Relaxed structures: CsRhSe2

One point defect at a time was put into CsRhSe2: Cs vacancy; Rh interstitial. The perfect cell has 36 atoms. Its lattice was held, and the atoms relaxed.

A neutral Cs vacancy in CsRhSe2 (P-3m1), 36-atom cell, spin-polarized, relaxed in r2SCAN:
{"group": "R-3m", "cell": {"a": 11.649, "c": 23.705}, "sites": [["Cs", "6c", 0, 0, 0.334], ["Cs", "18f", 0, 0.3198, 0], ["Rh", "3b", 0, 0, 0.5], ["Rh", "6c", 0, 0, 0.1693], ["Rh", "18g", 0, 0.3338, 0.5], ["Se", "18h", 0.1088, 0.5544, 0.8855], ["Se", "18h", 0.1094, 0.2188, 0.8824], ["Se", "18h", 0.1111, 0.5555, 0.2171]]}

A neutral Cs vacancy in CsRhSe2 (P-3m1), 36-atom cell, spin-polarized, relaxed in PBEsol:
{"group": "R-3m", "cell": {"a": 11.598, "c": 23.108}, "sites": [["Cs", "6c", 0, 0, 0.3339], ["Cs", "18f", 0, 0.3197, 0], ["Rh", "3b", 0, 0, 0.5], ["Rh", "6c", 0, 0, 0.1695], ["Rh", "18g", 0, 0.3337, 0.5], ["Se", "18h", 0.1087, 0.5544, 0.885], ["Se", "18h", 0.1095, 0.219, 0.8819], ["Se", "18h", 0.1111, 0.5555, 0.2167]]}

A neutral Rh interstitial in CsRhSe2 (P-3m1), 36-atom cell, spin-polarized, relaxed in r2SCAN:
37
Lattice="5.8244 -3.3627 7.9016 0 -6.7254 -7.9016 5.8244 3.3627 -7.9016" pbc="T T T"
Se 3.906 -4.474 -13.141
Rh 5.7 -3.249 -11.846
Se 5.76 -5.524 -10.602
Rh 7.877 -4.117 -10.444
Se 7.199 -1.866 -10.301
Cs 3.961 0.013 -7.97
Cs 0.034 -6.652 -7.887
Cs 3.904 -6.692 -7.893
Cs 7.849 -6.636 -7.95
Cs 5.694 -3.381 -7.718
Se 7.765 -4.423 -5.168
Se 11.608 -4.403 -5.159
Se 2.001 -1.132 -5.218
Se 9.695 -1.052 -5.163
Se 1.948 -7.753 -5.148
Se 3.825 -4.514 -5.072
Se 5.853 -1.083 -5.132
Rh 4.058 -6.81 -4.079
Rh 7.795 -6.693 -4.029
Rh 9.681 -3.285 -3.958
Rh 3.89 0.014 -3.995
Rh 1.908 -3.322 -3.923
Rh 5.816 -3.342 -3.946
Rh 7.768 0.074 -3.924
Se 5.875 -5.622 -2.794
Se 9.608 -5.542 -2.779
Se 3.877 -2.206 -2.747
Se 7.756 -2.193 -2.75
Cs 5.862 -3.37 -0.075
Cs 7.761 -6.737 -0.027
Cs 3.901 -6.581 0.043
Cs 1.984 -3.186 0.113
Se 5.972 -1.119 2.568
Rh 5.9 -3.338 3.826
Se 5.815 -5.486 5.124
Se 4.024 -2.21 5.146
Se 7.79 -2.216 5.08

A neutral Rh interstitial in CsRhSe2 (P-3m1), 36-atom cell, spin-polarized, relaxed in PBEsol (doubtful):
37
Lattice="5.799 -3.3481 7.7028 0 -6.6961 -7.7028 5.799 3.3481 -7.7028" pbc="T T T"
Se 3.883 -4.46 -12.812
Rh 5.674 -3.242 -11.56
Se 5.719 -5.486 -10.347
Rh 7.824 -4.124 -10.169
Se 7.144 -1.87 -10.039
Cs 7.809 -6.602 -7.751
Cs 3.948 -0.001 -7.762
Cs 3.883 -6.663 -7.697
Cs 5.654 -3.373 -7.52
Se 1.999 -1.146 -5.072
Se 1.939 -7.712 -5.012
Se 7.733 -4.399 -5.031
Se 11.559 -4.377 -5.026
Se 5.841 -1.076 -4.985
Se 9.647 -1.039 -5.012
Se 3.816 -4.486 -4.934
Rh 4.037 -6.771 -3.986
Rh 7.762 -6.665 -3.938
Rh 9.641 -3.267 -3.859
Rh 3.874 0.01 -3.899
Rh 1.91 -3.318 -3.819
Rh 5.798 -3.323 -3.845
Rh 7.735 0.094 -3.803
Se 5.854 -5.593 -2.739
Se 9.569 -5.511 -2.723
Se 3.869 -2.198 -2.686
Se 7.726 -2.183 -2.684
Cs 5.84 -3.367 -0.065
Cs 5.829 -9.977 0.008
Cs 7.73 -6.715 -0.031
Cs 3.891 -6.543 0.039
Cs 1.985 -3.168 0.101
Se 5.942 -1.118 2.514
Rh 5.874 -3.324 3.723
Se 7.757 -2.206 4.935
Se 5.792 -5.473 4.99
Se 4.009 -2.179 5.007
